Relaxed surfaces of BTiIn (P-3m1)

Miller indices refer to the conventional cell with roughly a = 3.1 Å, c = 10.8 Å. A slab's termination, or an adsorbate's site, needn't be the most stable one. Unless it was free, the lattice is the bulk crystal's, which may come from another functional.

A (0001) slab (4 B, 4 In and 4 Ti atoms), relaxed in r2SCAN with the first 4 atoms held:
12
Lattice="3.1125 0 0 -1.5562 2.6955 0 0 0 32.9939" pbc="T T F"
Ti 0 0 12.762
In 0 1.797 15.145
In 1.556 0.898 17.849
Ti 0 0 20.232
In 1.556 0.898 7.317
Ti 0 0 9.722
B 0 1.797 11.233
B 1.556 0.898 11.252
B 0 1.797 21.742
B 1.556 0.898 21.761
Ti 0 0 23.272
In 0 1.797 25.676
